Relaxed crystal structures

V7O13 (P-1), relaxed in r2SCAN:
{"group": "P-1", "cell": {"a": 5.431, "b": 6.992, "c": 11.124, "alpha": 84.04, "beta": 89.01, "gamma": 70.87}, "sites": [["V", "1a", 0, 0, 0], ["V", "1c", 0, 0.5, 0], ["V", "2i", 0.2033, 0.2858, 0.5579], ["V", "2i", 0.2069, 0.7858, 0.5537], ["V", "2i", 0.2134, 0.9849, 0.2928], ["V", "2i", 0.2219, 0.4756, 0.289], ["V", "2i", 0.3878, 0.2645, 0.8581], ["V", "2i", 0.388, 0.7654, 0.8517], ["O", "2i", 0.0273, 0.4269, 0.8309], ["O", "2i", 0.0509, 0.5708, 0.5929], ["O", "2i", 0.1079, 0.7309, 0.9503], ["O", "2i", 0.1296, 0.7346, 0.3763], ["O", "2i", 0.1497, 0.864, 0.7088], ["O", "2i", 0.1981, 0.0506, 0.4733], ["O", "2i", 0.2477, 0.9022, 0.1385], ["O", "2i", 0.2791, 0.0328, 0.8993], ["O", "2i", 0.3221, 0.205, 0.2492], ["O", "2i", 0.3688, 0.3298, 0.0142], ["O", "2i", 0.4184, 0.1912, 0.6799], ["O", "2i", 0.4568, 0.336, 0.4431], ["O", "2i", 0.4968, 0.4925, 0.7964]]}

AgV4O10 (Cm), relaxed in r2SCAN:
{"group": "Cm", "cell": {"a": 11.52, "b": 3.622, "c": 8.918, "beta": 88.66}, "sites": [["Ag", "2a", 0, 0, 0], ["V", "2a", 0.1731, 0, 0.6525], ["V", "2a", 0.3458, 0, 0.3053], ["V", "2a", 0.4696, 0, 0.646], ["V", "2a", 0.6386, 0, 0.3031], ["O", "2a", 0.1691, 0, 0.347], ["O", "2a", 0.178, 0, 0.8298], ["O", "2a", 0.3239, 0, 0.5861], ["O", "2a", 0.3722, 0, 0.1279], ["O", "2a", 0.4598, 0, 0.8272], ["O", "2a", 0.4886, 0, 0.3768], ["O", "2a", 0.617, 0, 0.126], ["O", "2a", 0.6452, 0, 0.6008], ["O", "2a", 0.8085, 0, 0.3353], ["O", "2a", 1.0041, 0, 0.6146]]}

TaV2O6 (P42/mnm), relaxed in r2SCAN:
{"group": "P4_2/mnm", "cell": {"a": 4.591, "c": 8.991}, "sites": [["V", "4e", 0, 0, 0.333], ["Ta", "2a", 0, 0, 0], ["O", "4f", 0.3055, 0.3055, 0], ["O", "8j", 0.298, 0.298, 0.3335]]}
